Relaxed structures from a DFT study of N in place of O at the 180° domain wall on (11-20) in R3c LiNbO3

They can include metastable forms and reference structures, such as a clean host or a free molecule. Learned potentials proposed many of the starting structures, and made any amorphous part.

The defect with the wall at one place (Li44NNb44O131, charge -1), relaxed in r2SCAN+rVV10:
220
Lattice="9.2254 2.9541 0 -9.2254 5.9081 0 4.6119 1.4767 28.1051" pbc="T T T"
O -1.588 2.264 0.302
O 3.04 4.9 0.345
O -6.201 5.219 0.302
O -1.578 7.851 0.337
O 3.132 2.05 0.624
O -1.481 5.003 0.625
Nb 4.085 3.538 1.247
Nb -0.534 6.5 1.24
Nb -2.823 3.512 1.304
Li 0.174 3.572 1.335
Li 7.039 3.575 1.289
Nb -7.436 6.466 1.302
Li -4.438 6.522 1.332
Li 2.422 6.532 1.295
O 5.453 4.989 1.968
O 0.838 7.943 1.966
O 5.438 2.273 2.211
O 0.825 5.229 2.212
O 0.867 1.934 2.271
O -3.747 4.888 2.271
O -1.435 3.399 2.827
O -6.048 6.353 2.827
O 3.164 3.756 2.925
O -1.45 6.71 2.923
O 7.769 3.513 3.157
O 3.157 6.467 3.158
Nb -0.538 2.037 3.828
Li 2.468 2.077 3.811
Nb -5.151 4.992 3.828
Li -2.142 5.031 3.811
Nb 1.759 4.995 3.837
Li 4.743 4.987 3.847
Nb -2.85 7.948 3.84
Li 0.131 7.939 3.846
O 0.859 3.497 4.51
O -3.754 6.451 4.51
O 0.859 0.78 4.739
O -3.753 3.735 4.739
O 5.5 3.401 4.829
O 0.888 6.356 4.83
O 3.195 4.88 5.382
O -1.418 7.834 5.382
O -1.45 2.257 5.472
O -6.063 5.211 5.473
O 3.163 2.022 5.702
O -1.449 4.975 5.703
Nb 1.766 0.565 6.392
Nb -2.849 3.521 6.394
Nb 4.064 3.517 6.378
Li 7.045 3.51 6.367
Li 0.159 3.558 6.402
Li -4.453 6.511 6.406
Nb -0.547 6.47 6.38
Li 2.434 6.463 6.367
O 5.458 4.993 7.055
O 0.845 7.948 7.056
O 5.466 2.283 7.287
O 0.853 5.237 7.287
O 0.864 1.926 7.384
O -3.75 4.879 7.385
O -1.447 3.417 7.939
O -6.059 6.372 7.939
O 3.123 3.754 8
O -1.489 6.709 8
O 7.75 3.516 8.243
O 3.136 6.472 8.245
Nb -0.525 2.036 8.913
Li 2.472 2.096 8.883
Nb -5.143 4.993 8.921
Li -2.144 5.052 8.88
Li 4.722 5.061 8.921
Li 0.11 8.014 8.922
Nb 6.381 2.072 8.974
Nb 1.769 5.023 8.974
O 0.815 3.532 9.588
O -3.796 6.486 9.586
O 5.331 3.427 9.87
O 9.931 3.749 9.909
O 0.72 6.381 9.87
O 5.318 6.703 9.909
O 3.057 4.872 10.494
O 7.648 5.185 10.539
O -1.557 7.824 10.495
O 3.032 8.145 10.541
O 2.941 2.129 10.827
O -1.667 5.079 10.822
Nb 1.995 0.644 11.476
Li 1.29 3.548 11.547
Nb -2.609 3.589 11.467
Nb 4.295 3.603 11.521
Li 8.266 3.551 11.51
Li -3.313 6.506 11.539
Li 3.652 6.506 11.503
Nb -0.317 6.554 11.518
O 5.244 5.093 12.163
O 0.629 8.045 12.163
O 0.634 1.89 12.418
O -3.972 4.851 12.405
O 5.221 2.234 12.456
O 0.607 5.189 12.46
O 2.906 3.727 13.022
O -1.708 6.68 13.021
O -1.692 3.376 13.125
O -6.308 6.327 13.129
O 7.539 3.618 13.367
O 2.93 6.573 13.361
Li 3.617 2.092 14.032
Nb 6.63 2.131 14.05
Li -0.997 5.048 14.029
Li 1.342 8.034 14.045
Nb 2.02 5.089 14.05
Li 5.959 5.083 14.057
Nb 8.935 5.067 14.075
Nb 4.338 8.017 14.053
O 0.617 3.626 14.705
O -3.998 6.58 14.703
O 5.223 3.389 14.918
O 0.616 6.344 14.922
O 9.831 3.719 15.034
O 5.221 6.676 15.02
O 7.518 5.201 15.603
O 2.914 8.14 15.599
O 2.919 4.866 15.672
O -1.686 7.816 15.669
O 2.924 2.14 15.923
O -1.685 5.106 15.918
Li 1.349 3.557 16.598
Nb 4.357 3.569 16.606
Li 8.209 3.575 16.628
Li -3.268 6.518 16.603
Nb -0.256 6.519 16.608
Li 3.655 6.541 16.631
Nb 6.64 6.564 16.625
Nb 2.042 9.485 16.599
O 5.227 5.097 17.248
O 0.625 8.042 17.251
O 5.28 2.261 17.542
O 9.847 4.846 17.494
O 5.235 7.797 17.481
O 0.627 5.174 17.563
O -1.64 6.674 18.15
O 2.938 3.684 18.153
O 7.538 6.349 18.25
O 2.918 9.272 18.242
O 7.522 3.658 18.528
O 2.889 6.53 18.487
Li 5.961 5.027 19.14
Nb 8.943 4.989 19.143
Li 3.642 2.074 19.161
Li -0.934 5.017 19.174
Nb 2.05 5.024 19.154
Nb -2.588 7.924 19.209
Li 1.38 7.966 19.15
Nb 4.39 8.062 19.198
O 0.597 3.6 19.791
N -3.964 6.604 19.807
O 5.243 3.421 20.074
O 0.622 6.315 20.072
O 9.869 3.699 20.157
O 5.254 6.649 20.187
O 2.925 8.126 20.738
O 2.923 4.84 20.82
O 7.57 5.186 20.764
O -1.628 7.829 20.828
O 2.927 2.136 21.065
O -1.668 5.089 21.079
Li 1.332 3.564 21.694
Nb 4.36 3.582 21.709
Li 8.285 3.57 21.731
Nb -0.249 6.531 21.719
Li 3.662 6.513 21.705
Nb 6.651 6.519 21.691
Nb 2.056 9.472 21.716
Li -3.254 6.519 21.761
O 5.232 5.093 22.408
O 0.643 8.042 22.402
O 9.849 4.848 22.641
O 5.227 2.234 22.717
O 0.618 5.179 22.718
O 5.241 7.812 22.659
O 2.919 3.717 23.288
O -1.693 6.676 23.282
O 7.537 6.331 23.391
O 2.937 9.296 23.385
O 7.546 3.618 23.613
O 2.932 6.575 23.612
Li 3.663 2.127 24.267
Li 5.931 5.048 24.288
Li -0.964 5.077 24.267
Nb 2.041 5.061 24.262
Nb 8.935 5.095 24.263
Nb -2.578 8.022 24.268
Li 1.317 7.995 24.296
Nb 4.336 8.03 24.279
O 0.634 3.612 24.952
O -3.979 6.566 24.955
O 5.237 3.367 25.191
O 0.621 6.319 25.19
O 9.831 3.727 25.293
O 5.221 6.672 25.301
O 2.96 4.845 25.909
O 7.538 5.184 25.858
O -1.654 7.797 25.908
O 2.918 8.138 25.853
O 12.172 5.089 26.151
O 7.557 8.04 26.154
Li 1.357 3.545 26.815
Li 8.229 3.548 26.775
Nb 11.215 3.604 26.791
Li -3.254 6.495 26.817
Li 3.613 6.502 26.78
Nb 6.615 6.551 26.808
Nb 4.318 3.584 26.857
Nb -0.293 6.535 26.854
O 5.264 5.072 27.496
O 0.648 8.027 27.492
O 5.353 2.224 27.776
O 9.985 4.864 27.821
O 0.741 5.177 27.777
O 5.372 7.816 27.822

The defect with the wall at one place (Li44NNb44O131, charge -1), relaxed in r2SCAN+rVV10:
220
Lattice="9.2254 2.9541 0 -9.2254 5.9081 0 4.6119 1.4767 28.1051" pbc="T T T"
O -1.56 2.248 0.281
O 3.074 4.889 0.324
O -6.171 5.203 0.281
O -1.536 7.837 0.327
O 3.163 2.041 0.607
O -1.445 4.991 0.612
Nb 4.107 3.529 1.249
Nb -2.798 3.514 1.306
Li 0.207 3.569 1.331
Li 7.07 3.566 1.287
Nb -7.411 6.471 1.303
Li -4.415 6.519 1.323
Nb -0.497 6.474 1.259
Li 2.458 6.521 1.294
O 5.479 4.98 1.949
O 0.868 7.936 1.949
O 0.89 1.93 2.245
O 5.468 2.267 2.19
O -3.724 4.885 2.242
O 0.862 5.228 2.204
O -1.409 3.392 2.808
O -6.02 6.347 2.805
O 3.189 3.744 2.91
O -1.42 6.7 2.914
O 7.791 3.501 3.146
O 3.182 6.456 3.152
Nb -0.523 2.029 3.834
Li 2.495 2.07 3.812
Nb 6.385 2.054 3.837
Nb -5.132 4.987 3.833
Li -2.118 5.026 3.815
Li 4.763 4.987 3.841
Li 0.155 7.944 3.829
Nb 1.788 5.003 3.858
O 0.88 3.493 4.491
O -3.73 6.446 4.489
O 0.88 0.774 4.707
O -3.726 3.729 4.702
O 5.503 3.396 4.806
O 0.893 6.353 4.82
O 3.206 4.871 5.388
O -1.415 7.841 5.383
O -1.422 2.252 5.458
O -6.041 5.212 5.454
O 3.182 2.012 5.702
O -1.427 4.978 5.706
Nb 1.754 0.598 6.391
Nb -2.859 3.548 6.389
Nb 4.083 3.508 6.408
Li 7.068 3.531 6.414
Li 0.151 3.559 6.382
Li -4.46 6.508 6.386
Nb -0.544 6.495 6.382
Li 2.512 6.496 6.411
O 5.496 4.976 7.033
O 0.873 7.939 7.037
O 0.872 1.943 7.349
O 5.488 2.275 7.266
O -3.782 4.857 7.327
O 0.876 5.226 7.279
O -1.44 3.434 7.937
O -6.087 6.352 7.934
O 3.186 3.723 8.034
O -1.42 6.707 8.026
O 7.834 3.542 8.271
O 3.201 6.414 8.312
Nb -0.552 2.094 8.937
Li -2.143 5.045 8.944
Li 4.762 5.045 8.923
Nb 1.781 5.081 8.926
Li 0.119 8.013 8.934
Li 2.431 2.101 8.958
Nb -5.139 5.102 8.991
Nb -2.892 7.916 8.981
O 0.901 3.517 9.576
N -3.762 6.42 9.592
O 10.102 3.755 9.856
O 0.855 6.372 9.942
O 5.481 6.65 9.858
O 5.47 3.422 9.972
O 3.154 4.885 10.549
O -1.426 7.853 10.523
O 7.801 5.231 10.604
O 3.127 8.15 10.613
O -1.428 4.98 10.849
O 3.167 2.028 10.863
Nb 10.974 3.538 11.502
Li 0.168 3.553 11.477
Nb 4.073 3.551 11.474
Li 7.062 3.558 11.488
Li -4.472 6.504 11.544
Nb -0.556 6.507 11.498
Li 2.439 6.501 11.515
Nb 6.364 6.487 11.492
O 5.493 4.976 12.192
O 0.857 7.937 12.186
O 5.482 2.258 12.444
O 0.876 5.222 12.425
O 0.882 1.936 12.503
O -3.728 4.882 12.502
O -1.42 3.4 13.072
O -6.033 6.348 13.066
O 3.188 3.74 13.175
O -1.437 6.683 13.168
O 7.792 3.495 13.395
O 3.179 6.452 13.397
Nb 1.79 4.975 14.047
Nb 8.684 5.009 14.044
Li 2.463 2.039 14.05
Li -2.164 4.989 14.051
Li 4.795 5.021 14.071
Nb -2.836 7.946 14.063
Li 0.183 7.982 14.08
Nb 4.077 7.957 14.051
O 0.866 3.503 14.737
O -3.746 6.458 14.74
O 10.104 3.75 14.974
O 5.487 6.702 14.975
O 5.504 3.398 15.085
O 0.894 6.344 15.077
O 3.187 4.886 15.643
O -1.418 7.839 15.637
O 7.766 5.225 15.693
O 3.154 8.181 15.692
O 3.167 2.03 15.939
O -1.447 4.981 15.935
Nb 4.112 3.519 16.59
Nb 11.018 3.533 16.637
Li 0.142 3.569 16.599
Li 7.114 3.567 16.563
Li -4.472 6.527 16.6
Nb -0.49 6.465 16.573
Li 2.498 6.521 16.56
Nb 6.408 6.484 16.639
O 5.461 4.998 17.28
O 0.851 7.951 17.276
O 5.353 2.253 17.606
O 9.984 4.892 17.562
O 0.74 5.205 17.604
O 5.372 7.845 17.56
O 3.073 3.693 18.234
O 7.7 6.329 18.191
O -1.535 6.65 18.225
O 3.089 9.282 18.192
O 7.593 3.589 18.515
O 2.98 6.543 18.515
Nb 2.028 5.052 19.135
Nb -2.579 7.999 19.128
Li 3.69 2.06 19.184
Li -0.927 5.017 19.179
Li 5.937 5.02 19.224
Nb 8.936 5.08 19.191
Li 1.324 7.977 19.221
Nb 4.323 8.035 19.189
O 0.659 3.604 19.857
O -3.951 6.557 19.855
O 5.287 3.364 20.101
O 0.673 6.319 20.1
O 9.859 3.704 20.161
O 5.245 6.658 20.161
O 7.547 5.193 20.716
O 2.935 8.148 20.717
O 2.947 4.837 20.814
O -1.665 7.791 20.813
O 2.954 2.126 21.048
O -1.658 5.08 21.047
Li 1.368 3.606 21.736
Nb 4.352 3.598 21.725
Li 8.253 3.562 21.7
Li 3.643 6.516 21.7
Li -3.245 6.562 21.734
Nb -0.264 6.553 21.728
Nb 6.649 6.554 21.716
Nb 2.037 9.508 21.715
O 5.252 5.096 22.399
O 0.639 8.05 22.4
O 9.864 4.859 22.629
O 5.252 7.814 22.629
O 5.223 2.237 22.719
O 0.611 5.192 22.719
O 2.916 3.714 23.272
O -1.696 6.668 23.272
O 7.559 6.336 23.362
O 2.947 9.291 23.363
O 7.559 3.618 23.593
O 2.947 6.573 23.592
Li 3.675 2.13 24.257
Li 5.951 5.037 24.291
Li -0.936 5.083 24.256
Nb 2.046 5.076 24.267
Nb 8.959 5.073 24.281
Nb -2.568 8.03 24.269
Li 1.337 7.992 24.294
Nb 4.344 8.029 24.279
O 0.651 3.602 24.944
O -3.962 6.555 24.945
O 5.256 3.358 25.177
O 0.644 6.312 25.177
O 9.859 3.716 25.276
O 5.245 6.669 25.274
O 7.556 5.178 25.83
O 2.943 8.131 25.83
O 2.986 4.84 25.89
O -1.628 7.794 25.89
O 12.197 5.077 26.137
O 7.585 8.033 26.134
Li 1.386 3.534 26.81
Li 8.253 3.542 26.769
Li -3.227 6.489 26.811
Li 3.636 6.497 26.772
Nb 6.635 6.557 26.803
Nb 2.027 9.508 26.81
Nb 4.34 3.57 26.863
Nb -0.271 6.522 26.863
O 5.293 5.063 27.478
O 0.68 8.017 27.476
O 5.388 2.214 27.76
O 10.015 4.848 27.8
O 0.777 5.168 27.76
O 5.402 7.801 27.799

The defect with the wall at one place (Li44NNb44O131, charge -1), relaxed in r2SCAN+rVV10:
220
Lattice="9.2254 2.9541 0 -9.2254 5.9081 0 4.6119 1.4767 28.1051" pbc="T T T"
O -1.573 2.246 0.285
O 3.06 4.885 0.331
O -6.187 5.201 0.286
O -1.553 7.839 0.331
O 3.151 2.036 0.615
O -1.461 4.99 0.614
Nb -2.805 3.51 1.316
Nb 4.099 3.521 1.255
Li 0.194 3.563 1.334
Li 7.056 3.563 1.295
Nb -7.418 6.462 1.312
Li -4.417 6.517 1.335
Nb -0.514 6.476 1.254
Li 2.445 6.517 1.294
O 5.466 4.979 1.956
O 0.853 7.934 1.957
O 5.46 2.27 2.201
O 0.846 5.223 2.2
O 0.88 1.927 2.256
O -3.732 4.881 2.255
O -1.418 3.386 2.813
O -6.031 6.342 2.813
O 3.172 3.739 2.913
O -1.44 6.694 2.912
O 7.787 3.502 3.15
O 3.173 6.454 3.148
Nb -0.523 2.02 3.84
Li 2.48 2.06 3.816
Nb -5.144 4.978 3.842
Li -2.133 5.017 3.813
Nb 1.772 4.995 3.847
Li 4.754 4.988 3.844
Nb -2.839 7.949 3.849
Li 0.146 7.943 3.85
O 0.862 3.496 4.502
O -3.75 6.448 4.499
O 0.874 0.784 4.727
O -3.739 3.735 4.724
O 5.503 3.4 4.815
O 0.891 6.354 4.815
O 3.2 4.876 5.37
O -1.412 7.828 5.37
O -1.451 2.248 5.462
O -6.063 5.2 5.459
O 3.171 2.017 5.695
O -1.442 4.97 5.694
Nb 1.76 0.584 6.415
Nb -2.844 3.527 6.398
Nb 4.068 3.51 6.384
Li 7.056 3.505 6.374
Li 0.16 3.557 6.415
Li -4.458 6.517 6.403
Nb -0.543 6.462 6.388
Li 2.433 6.463 6.367
O 5.455 4.996 7.043
O 0.841 7.949 7.043
O 5.471 2.289 7.273
O 0.855 5.242 7.275
O 0.855 1.927 7.376
O -3.752 4.886 7.365
O -1.45 3.415 7.928
O -6.061 6.369 7.924
O 3.117 3.751 7.99
O -1.496 6.707 7.992
O 7.75 3.518 8.247
O 3.138 6.47 8.234
Li 2.45 2.094 8.886
Nb -5.134 4.983 8.923
Li -2.148 5.046 8.889
Li 4.729 5.071 8.915
Li 0.108 8.031 8.913
Nb -0.555 2.047 8.964
Nb 6.381 2.082 8.976
Nb 1.774 5.033 8.981
O 0.809 3.535 9.576
O -3.805 6.494 9.575
O 5.323 3.437 9.849
O 9.943 3.757 9.891
O 0.718 6.391 9.852
O 5.333 6.714 9.876
O 3.044 4.879 10.486
O 7.63 5.194 10.549
O -1.567 7.824 10.493
O 3.034 8.136 10.533
O 2.945 2.126 10.824
O -1.663 5.089 10.816
Li 1.297 3.541 11.533
Nb -2.646 3.643 11.514
Nb 4.306 3.594 11.519
Nb -7.229 6.543 11.466
Li -3.311 6.517 11.533
Nb -0.31 6.547 11.515
Li 3.628 6.507 11.541
Li 8.185 3.538 11.553
O 5.231 5.102 12.148
O 0.631 8.044 12.15
O 0.638 1.884 12.401
O 5.272 2.267 12.424
O -3.976 4.845 12.388
O 0.617 5.181 12.449
O 2.921 3.7 13.027
O -1.66 6.689 13.028
O -1.699 3.385 13.133
O -6.321 6.309 13.124
O 7.519 3.656 13.417
O 2.89 6.532 13.373
Li 3.601 2.066 14.037
Nb 8.921 5.007 14.038
Nb 2.018 5.052 14.045
Li 5.96 5.056 14.033
Li 1.369 8.002 14.037
Li -0.962 5.013 14.054
Nb -2.622 7.949 14.105
Nb 4.356 8.082 14.105
O 0.583 3.612 14.682
N -3.986 6.62 14.702
O 5.236 3.437 14.956
O 0.614 6.332 14.953
O 9.85 3.713 15.051
O 5.236 6.667 15.074
O 7.551 5.191 15.648
O 2.905 8.129 15.628
O 2.904 4.843 15.701
O -1.648 7.833 15.713
O 2.918 2.146 15.95
O -1.675 5.099 15.962
Li 1.319 3.575 16.578
Nb 4.349 3.588 16.598
Li 8.269 3.577 16.617
Li -3.264 6.53 16.648
Nb -0.259 6.537 16.61
Li 3.648 6.515 16.594
Nb 6.644 6.531 16.586
Nb 2.041 9.486 16.61
O 5.212 5.106 17.289
O 0.624 8.052 17.287
O 9.842 4.864 17.52
O 5.235 7.828 17.539
O 5.222 2.25 17.602
O 0.613 5.194 17.603
O 2.916 3.719 18.182
O -1.697 6.678 18.176
O 7.519 6.334 18.271
O 2.919 9.299 18.267
O 7.534 3.626 18.506
O 2.92 6.582 18.505
Li 3.643 2.107 19.16
Li -0.984 5.054 19.158
Nb 2.041 5.056 19.16
Li 5.943 5.07 19.163
Nb 8.949 5.074 19.16
Nb -2.577 8.017 19.165
Li 1.329 8.018 19.176
Nb 4.345 8.015 19.169
O 0.609 3.632 19.834
O -4.003 6.585 19.837
O 5.223 3.395 20.074
O 0.607 6.347 20.073
O 9.826 3.731 20.165
O 5.215 6.676 20.173
O 7.525 5.197 20.744
O 2.906 8.152 20.74
O 2.919 4.871 20.815
O -1.693 7.825 20.814
O 2.914 2.149 21.055
O -1.701 5.101 21.057
Li 1.338 3.583 21.729
Nb 4.341 3.586 21.726
Li 8.26 3.584 21.715
Li -3.275 6.534 21.732
Nb -0.271 6.538 21.724
Li 3.642 6.537 21.718
Nb 6.649 6.536 21.725
Nb 2.032 9.495 21.72
O 5.228 5.1 22.397
O 0.613 8.055 22.393
O 9.836 4.863 22.639
O 5.222 7.815 22.639
O 5.215 2.237 22.707
O 0.602 5.19 22.707
O 2.904 3.723 23.271
O -1.71 6.678 23.271
O 7.542 6.349 23.381
O 2.928 9.302 23.376
O 7.537 3.627 23.604
O 2.923 6.58 23.603
Li 3.657 2.133 24.266
Li 5.928 5.035 24.296
Li -0.956 5.09 24.267
Nb 2.035 5.074 24.277
Nb 8.945 5.075 24.286
Nb -2.577 8.029 24.277
Li 1.315 7.99 24.291
Nb 4.332 8.03 24.284
O 0.639 3.606 24.949
O -3.975 6.561 24.947
O 5.235 3.356 25.178
O 0.622 6.311 25.178
O 9.843 3.716 25.283
O 5.23 6.671 25.283
O 7.54 5.176 25.842
O 2.927 8.13 25.841
O 2.973 4.841 25.895
O -1.64 7.794 25.895
O 12.181 5.079 26.143
O 7.569 8.033 26.144
Li 1.374 3.532 26.817
Li 8.242 3.54 26.777
Nb 11.236 3.598 26.81
Li -3.238 6.486 26.815
Li 3.629 6.495 26.776
Nb 6.623 6.552 26.81
Nb 4.331 3.564 26.869
Nb -0.28 6.517 26.869
O 5.277 5.062 27.483
O 0.664 8.015 27.483
O 5.377 2.213 27.767
O 9.998 4.848 27.806
O 0.765 5.168 27.767
O 5.386 7.803 27.806

The defect with the wall at one place (Li44NNb44O131, charge -1), relaxed in r2SCAN+rVV10:
220
Lattice="9.2254 2.9541 0 -9.2254 5.9081 0 4.6119 1.4767 28.1051" pbc="T T T"
O -1.579 2.251 0.287
O 3.047 4.891 0.335
O -6.192 5.206 0.287
O -1.565 7.845 0.335
O 3.148 2.042 0.618
O -1.464 4.997 0.618
Nb 4.089 3.538 1.245
Nb -0.522 6.491 1.246
Nb -2.805 3.511 1.315
Li 0.188 3.569 1.334
Li 7.047 3.57 1.294
Nb -7.419 6.465 1.312
Li -4.425 6.523 1.334
Li 2.435 6.524 1.294
O 5.466 4.981 1.959
O 0.853 7.935 1.959
O 5.453 2.27 2.207
O 0.84 5.224 2.207
O 0.883 1.932 2.253
O -3.729 4.886 2.253
O -1.415 3.384 2.813
O -6.029 6.339 2.812
O 3.181 3.744 2.924
O -1.431 6.699 2.924
O 7.788 3.495 3.154
O 3.175 6.449 3.153
Nb -0.517 2.018 3.835
Li 2.495 2.063 3.82
Nb -5.133 4.974 3.834
Li -2.117 5.018 3.82
Nb 1.771 4.991 3.838
Li 4.766 4.978 3.845
Nb -2.842 7.946 3.837
Li 0.155 7.932 3.847
O 0.876 3.487 4.5
O -3.736 6.441 4.499
O 0.886 0.769 4.721
O -3.727 3.722 4.719
O 5.513 3.389 4.831
O 0.9 6.342 4.832
O 3.202 4.871 5.394
O -1.41 7.824 5.394
O -1.431 2.241 5.455
O -6.043 5.194 5.454
O 3.194 2.012 5.704
O -1.418 4.966 5.706
Nb 1.773 0.58 6.404
Nb -2.839 3.531 6.397
Li 0.154 3.538 6.405
Nb 4.074 3.522 6.389
Li 7.071 3.522 6.377
Li -4.46 6.494 6.399
Nb -0.538 6.476 6.391
Li 2.454 6.477 6.378
O 5.488 4.975 7.048
O 0.876 7.927 7.049
O 5.497 2.258 7.29
O -3.725 4.882 7.347
O 0.883 5.212 7.297
O 0.888 1.925 7.352
O -1.413 3.383 7.915
O -6.023 6.338 7.912
O 3.17 3.713 8.029
O -1.439 6.668 8.032
O 7.797 3.482 8.254
O 3.182 6.438 8.254
Li 2.456 2.02 8.934
Nb -5.145 4.976 8.943
Li -2.158 4.974 8.932
Nb -0.548 2.028 8.958
Nb 6.384 2.051 8.952
Nb 1.772 4.996 8.957
Li 4.791 5.042 8.959
Li 0.176 7.991 8.954
O 0.845 3.508 9.6
O -3.767 6.47 9.597
O 10.097 3.765 9.823
O 5.485 6.725 9.815
O 5.475 3.409 9.917
O 0.871 6.355 9.933
O 3.171 4.885 10.495
O -1.444 7.842 10.498
O 3.125 8.173 10.544
O 7.733 5.215 10.551
O 3.162 2.025 10.804
O -1.461 4.987 10.794
Nb 4.109 3.514 11.477
Nb 11.016 3.544 11.527
Li 0.113 3.586 11.477
Li 7.071 3.555 11.511
Nb -0.517 6.471 11.475
Li 2.484 6.516 11.468
Nb 6.383 6.53 11.55
Li -4.477 6.553 11.472
O 5.424 5.019 12.124
O 0.828 7.956 12.124
O 0.725 1.942 12.406
O 5.383 2.305 12.427
O -3.906 4.901 12.402
O 0.719 5.213 12.455
O -1.571 3.399 13.045
O 3.058 3.676 13.104
O -6.19 6.329 13.055
O -1.53 6.671 13.106
O 7.546 3.65 13.44
O 2.912 6.517 13.409
Nb 1.992 5.019 14.017
Nb 8.885 4.992 14.036
Li 3.601 2.035 14.075
Li -0.935 4.978 14.082
Li 5.942 5.002 14.067
Nb -2.671 7.909 14.079
Li 1.353 7.943 14.079
Nb 4.334 8.067 14.112
O 0.6 3.601 14.688
N -3.976 6.599 14.728
O 5.268 3.414 14.991
O 9.87 3.706 15.033
O 0.646 6.315 14.989
O 5.251 6.647 15.05
O 7.563 5.206 15.631
O 2.906 8.133 15.614
O 2.902 4.818 15.714
O -1.649 7.818 15.717
O 2.934 2.131 15.956
O -1.669 5.091 15.963
Li 1.309 3.606 16.57
Nb 4.334 3.61 16.598
Li 8.24 3.565 16.606
Li 3.614 6.498 16.586
Nb 6.636 6.542 16.587
Nb -0.275 6.563 16.603
Nb 2.03 9.495 16.608
Li -3.257 6.558 16.664
O 5.213 5.117 17.293
O 0.621 8.064 17.294
O 9.844 4.87 17.515
O 5.237 7.833 17.531
O 5.207 2.261 17.625
O 0.595 5.209 17.625
O 2.907 3.715 18.195
O -1.711 6.678 18.186
O 7.518 6.33 18.266
O 2.916 9.292 18.265
O 7.533 3.629 18.505
O 2.921 6.582 18.505
Li -0.98 5.059 19.146
Nb 2.027 5.06 19.149
Li 3.643 2.106 19.151
Li 5.939 5.075 19.162
Nb 8.946 5.076 19.155
Nb -2.589 8.022 19.159
Li 1.327 8.021 19.173
Nb 4.34 8.02 19.163
O 0.598 3.632 19.839
O -4.014 6.585 19.841
O 5.221 3.407 20.082
O 0.606 6.36 20.081
O 9.824 3.734 20.165
O 5.212 6.681 20.171
O 7.521 5.2 20.744
O 2.903 8.155 20.741
O 2.903 4.871 20.819
O -1.707 7.826 20.82
O 2.911 2.149 21.056
O -1.703 5.103 21.057
Li 1.332 3.597 21.726
Nb 4.329 3.597 21.722
Li 8.248 3.583 21.712
Li -3.283 6.549 21.729
Nb -0.281 6.548 21.72
Li 3.63 6.535 21.713
Nb 6.643 6.54 21.718
Nb 2.026 9.496 21.714
O 5.217 5.111 22.398
O 0.603 8.065 22.395
O 9.832 4.871 22.641
O 5.219 7.824 22.641
O 5.203 2.248 22.712
O 0.591 5.201 22.713
O 2.892 3.728 23.276
O -1.721 6.682 23.275
O 7.532 6.352 23.382
O 2.919 9.304 23.378
O 7.531 3.633 23.606
O 2.918 6.586 23.606
Li 3.65 2.14 24.262
Li 5.917 5.043 24.289
Li -0.963 5.096 24.263
Nb 2.026 5.079 24.274
Nb 8.937 5.085 24.279
Nb -2.586 8.033 24.274
Li 1.304 7.998 24.286
Nb 4.323 8.041 24.277
O 0.627 3.614 24.952
O -3.986 6.569 24.951
O 5.228 3.366 25.181
O 0.616 6.321 25.18
O 9.835 3.724 25.287
O 5.221 6.679 25.287
O 7.533 5.182 25.848
O 2.92 8.136 25.847
O 2.963 4.845 25.897
O -1.65 7.798 25.896
O 12.174 5.084 26.145
O 7.562 8.039 26.146
Li 1.37 3.541 26.816
Li 8.229 3.542 26.774
Nb 11.225 3.602 26.801
Li -3.242 6.496 26.814
Li 3.617 6.497 26.774
Nb 6.611 6.557 26.799
Nb 4.326 3.571 26.867
Nb -0.285 6.524 26.868
O 5.268 5.069 27.485
O 0.656 8.023 27.485
O 5.372 2.221 27.77
O 9.993 4.857 27.814
O 0.76 5.175 27.77
O 5.381 7.812 27.814
